Relaxed structures: I4/mmm WSi2(110) on I4/mmm La2O2Te(103)

6 cells of WSi2(110) on 3 of La2O2Te(103), with [1-11] along [3-1-1]; the film is strained by +3.9% and +0.7% in the plane and −0.3% along its normal. The learned potential PET-MAD placed the film on the substrate, for up to three pairs of terminations. DFT then relaxed up to 6 Å on each side of the interface, with the rest of the substrate held and the rest of the film rigid, and the same atoms of each slab alone.

The interface (42 La, 42 O, 72 Si, 21 Te and 36 W atoms), relaxed in r2SCAN+rVV10:
213
Lattice="2.0565 8.9872 0 -12.339 0 0 0 0 46.08" pbc="T T F"
O -10.281 4.047 6.694
O -6.168 4.047 6.694
O -2.055 4.047 6.694
La -10.285 1.771 7.364
La -6.172 1.771 7.364
La -2.059 1.771 7.364
La -8.232 4.905 7.394
La -4.119 4.905 7.394
La -0.006 4.905 7.394
Te -10.29 7.929 7.36
Te -6.176 7.929 7.36
Te -2.063 7.929 7.36
O -8.227 2.67 8.109
O -4.114 2.67 8.109
O -0.001 2.67 8.109
O -10.282 1.33 9.623
O -6.169 1.33 9.623
O -2.056 1.33 9.623
La -8.228 7.998 10.229
La -4.115 7.998 10.229
La -0.002 7.998 10.229
Te -10.282 5.098 10.304
Te -6.169 5.098 10.304
Te -2.056 5.098 10.304
La -8.227 2.172 10.46
La -4.114 2.172 10.46
La -0.001 2.172 10.46
O -10.283 8.901 11.086
O -6.17 8.901 11.086
O -2.057 8.901 11.086
O -8.226 7.506 12.565
O -4.113 7.506 12.565
O 0 7.506 12.565
La -8.226 5.225 13.239
La -4.113 5.225 13.239
La 0 5.225 13.239
Te -10.283 2.307 13.312
Te -6.17 2.307 13.312
Te -2.057 2.307 13.312
La -10.283 8.375 13.385
La -6.17 8.375 13.385
La -2.057 8.375 13.385
O -10.283 6.094 14.06
O -6.169 6.094 14.06
O -2.056 6.094 14.06
O -8.226 4.683 15.555
O -4.113 4.683 15.555
O 0 4.683 15.555
La -8.226 2.402 16.23
La -4.113 2.402 16.23
La 0 2.402 16.23
Te -8.226 8.47 16.303
Te -4.113 8.47 16.303
Te 0 8.47 16.303
La -10.283 5.552 16.376
La -6.17 5.552 16.376
La -2.057 5.552 16.376
O -10.283 3.271 17.051
O -6.17 3.271 17.051
O -2.057 3.271 17.051
O -8.226 1.859 18.546
O -4.113 1.859 18.546
O 0 1.859 18.546
La -10.283 8.565 19.221
La -6.169 8.565 19.221
La -2.057 8.565 19.221
Te -8.226 5.647 19.294
Te -4.113 5.647 19.294
Te 0 5.647 19.294
La -10.283 2.728 19.367
La -6.17 2.728 19.367
La -2.057 2.728 19.367
O -10.283 0.447 20.042
O -6.17 0.447 20.042
O -2.057 0.447 20.042
O -10.274 8.036 21.545
O -6.19 8.028 21.541
O -2.058 8.065 21.541
La -10.285 5.714 22.2
La -6.176 5.732 22.214
La -2.059 5.766 22.161
Te -4.117 2.83 22.276
Te 0.003 2.838 22.272
La -4.131 8.904 22.349
La 0.012 8.926 22.342
Te -8.223 2.748 22.415
La -8.238 8.882 22.372
O -8.253 6.587 23.024
O -4.138 6.64 22.968
O 0.03 6.663 22.96
O -2.059 5.275 24.421
O -10.306 5.138 24.525
O -6.148 5.126 24.513
La -2.132 2.973 25.091
Te -4.197 0.052 25.268
La -10.288 2.878 25.331
La -6.036 2.919 25.302
La -8.219 5.952 25.34
La -4.102 6.199 25.322
La -0.009 6.186 25.277
Te -0.021 0.224 25.395
Te -6.404 8.752 25.471
O -0.183 3.855 25.948
O -3.945 3.956 26.034
O -8.135 3.458 26.053
Si -0.515 3.973 27.674
Si -7.067 0.478 28.146
W -3.445 4.389 28.149
Si -9.473 7.872 28.109
Si -9.677 1.048 28.173
W 0.06 1.386 28.227
Si -2.515 1.908 28.202
W -7.915 3.045 28.181
Si -6.019 4.972 28.17
Si -1.539 6.256 28.15
Si -4.192 7.028 28.243
W -6.826 7.518 28.214
Si 0.257 8.416 28.217
W -2.381 8.962 28.165
Si -5.3 2.463 28.288
Si -10.518 3.467 28.338
Si -8.733 5.549 28.318
W 1.071 5.963 28.377
Si -11.917 0.228 30.409
Si -4.821 1.202 30.418
Si -7.47 1.73 30.41
Si -0.387 2.723 30.384
Si -2.981 3.245 30.375
W -5.648 3.73 30.448
Si -8.256 4.215 30.445
Si -3.796 5.695 30.399
Si -6.433 6.231 30.405
Si -1.975 7.711 30.38
W -4.594 8.221 30.449
Si -7.235 8.705 30.402
W -2.219 0.724 30.456
W -10.076 2.228 30.48
Si -10.925 4.727 30.476
W -1.212 5.221 30.488
W -9.026 6.737 30.51
Si 0.65 7.214 30.457
Si -7.056 0.468 32.695
Si -9.692 0.974 32.702
W 0.019 1.478 32.691
Si -2.604 1.969 32.681
Si -5.235 2.482 32.688
W -7.857 2.968 32.699
Si -10.49 3.464 32.703
Si -0.791 3.971 32.696
W -3.421 4.463 32.692
Si -6.03 4.966 32.697
Si -8.663 5.479 32.699
W 1.049 5.972 32.709
Si -1.584 6.454 32.669
Si -4.208 6.976 32.679
W -6.826 7.471 32.698
Si -9.458 7.967 32.707
Si 0.241 8.475 32.701
W -2.381 8.963 32.692
Si -11.923 0.239 34.947
W -2.207 0.725 34.945
Si -4.832 1.212 34.945
Si -7.467 1.737 34.947
W -10.09 2.223 34.945
Si -0.376 2.71 34.945
Si -3.011 3.235 34.947
W -5.635 3.721 34.945
Si -8.259 4.208 34.945
Si -10.895 4.733 34.947
W -1.179 5.219 34.945
Si -3.803 5.706 34.945
Si -6.439 6.231 34.947
W -9.062 6.716 34.945
Si 0.653 7.204 34.945
Si -1.983 7.728 34.947
W -4.606 8.214 34.945
Si -7.231 8.702 34.945
W 0.021 1.475 37.143
W -7.862 2.973 37.143
W -3.407 4.471 37.143
W 1.049 5.969 37.143
W -6.834 7.467 37.143
W -2.378 8.965 37.143
Si -7.062 0.471 37.211
Si -9.694 0.981 37.21
Si -2.606 1.969 37.211
Si -5.238 2.479 37.21
Si -10.489 3.466 37.211
Si -0.782 3.977 37.21
Si -6.034 4.964 37.211
Si -8.665 5.474 37.21
Si -1.578 6.462 37.211
Si -4.21 6.972 37.21
Si -9.461 7.96 37.211
Si 0.246 8.47 37.21
W -2.208 0.724 39.323
W -10.091 2.222 39.323
W -5.636 3.72 39.323
W -1.18 5.218 39.323
W -9.063 6.716 39.323
W -4.607 8.214 39.323
Si -11.928 0.27 39.463
Si -4.831 1.184 39.46
Si -7.472 1.768 39.463
Si -0.375 2.682 39.46
Si -3.016 3.266 39.463
Si -8.258 4.18 39.46
Si -10.9 4.763 39.463
Si -3.803 5.678 39.46
Si -6.444 6.261 39.463
Si 0.653 7.175 39.46
Si -1.988 7.759 39.463
Si -7.23 8.673 39.46

The strained slab of I4/mmm WSi2(110) alone (72 Si and 36 W atoms), relaxed in r2SCAN+rVV10:
108
Lattice="2.0565 8.9872 0 -12.339 0 0 0 0 25.6" pbc="T T F"
Si -7.075 0.412 7.127
Si -9.717 1.045 7.127
Si -2.62 1.91 7.127
Si -5.261 2.543 7.127
Si -10.503 3.408 7.127
Si -0.806 4.041 7.127
Si -6.047 4.906 7.127
Si -8.689 5.539 7.127
Si -1.591 6.403 7.127
Si -4.233 7.037 7.127
Si -9.475 7.901 7.127
Si 0.222 8.535 7.127
W 0.001 1.478 7.281
W -7.882 2.976 7.281
W -3.426 4.473 7.281
W 1.029 5.971 7.281
W -6.854 7.469 7.281
W -2.398 8.967 7.281
Si -11.939 0.241 9.393
W -2.227 0.728 9.443
Si -4.853 1.216 9.393
Si -7.483 1.739 9.393
W -10.11 2.226 9.443
Si -0.397 2.714 9.393
Si -3.027 3.236 9.393
W -5.654 3.724 9.443
Si -8.281 4.212 9.393
Si -10.911 4.734 9.393
W -1.198 5.222 9.443
Si -3.825 5.71 9.393
Si -6.455 6.232 9.393
W -9.082 6.72 9.443
Si 0.631 7.207 9.393
Si -1.999 7.73 9.393
W -4.626 8.218 9.443
Si -7.252 8.705 9.393
Si -7.08 0.473 11.665
Si -9.712 0.983 11.665
W 0.001 1.477 11.673
Si -2.624 1.971 11.665
Si -5.256 2.481 11.665
W -7.882 2.975 11.673
Si -10.507 3.469 11.665
Si -0.8 3.979 11.665
W -3.426 4.473 11.673
Si -6.052 4.967 11.665
Si -8.684 5.476 11.665
W 1.03 5.97 11.673
Si -1.596 6.465 11.665
Si -4.228 6.974 11.665
W -6.854 7.468 11.673
Si -9.479 7.963 11.665
Si 0.228 8.472 11.665
W -2.398 8.966 11.673
Si -11.941 0.241 13.92
W -2.226 0.727 13.918
Si -4.85 1.215 13.918
Si -7.486 1.739 13.92
W -10.109 2.225 13.918
Si -0.394 2.712 13.918
Si -3.03 3.237 13.92
W -5.653 3.723 13.918
Si -8.278 4.21 13.918
Si -10.913 4.735 13.92
W -1.198 5.221 13.918
Si -3.822 5.708 13.918
Si -6.457 6.233 13.92
W -9.081 6.719 13.918
Si 0.634 7.206 13.918
Si -2.002 7.731 13.92
W -4.625 8.217 13.918
Si -7.249 8.704 13.918
W 0.002 1.478 16.116
W -7.881 2.976 16.116
W -3.425 4.473 16.116
W 1.03 5.971 16.116
W -6.853 7.469 16.116
W -2.397 8.967 16.116
Si -7.08 0.473 16.184
Si -9.712 0.983 16.183
Si -2.625 1.971 16.184
Si -5.257 2.481 16.183
Si -10.508 3.469 16.184
Si -0.801 3.979 16.183
Si -6.052 4.967 16.184
Si -8.684 5.477 16.183
Si -1.597 6.465 16.184
Si -4.228 6.975 16.183
Si -9.48 7.962 16.184
Si 0.227 8.473 16.183
W -2.227 0.727 18.296
W -10.11 2.224 18.296
W -5.654 3.722 18.296
W -1.198 5.22 18.296
W -9.082 6.718 18.296
W -4.626 8.216 18.296
Si -11.946 0.272 18.436
Si -4.849 1.186 18.433
Si -7.491 1.77 18.436
Si -0.394 2.684 18.433
Si -3.035 3.268 18.436
Si -8.277 4.182 18.433
Si -10.918 4.766 18.436
Si -3.821 5.68 18.433
Si -6.462 6.264 18.436
Si 0.635 7.178 18.433
Si -2.007 7.762 18.436
Si -7.249 8.676 18.433
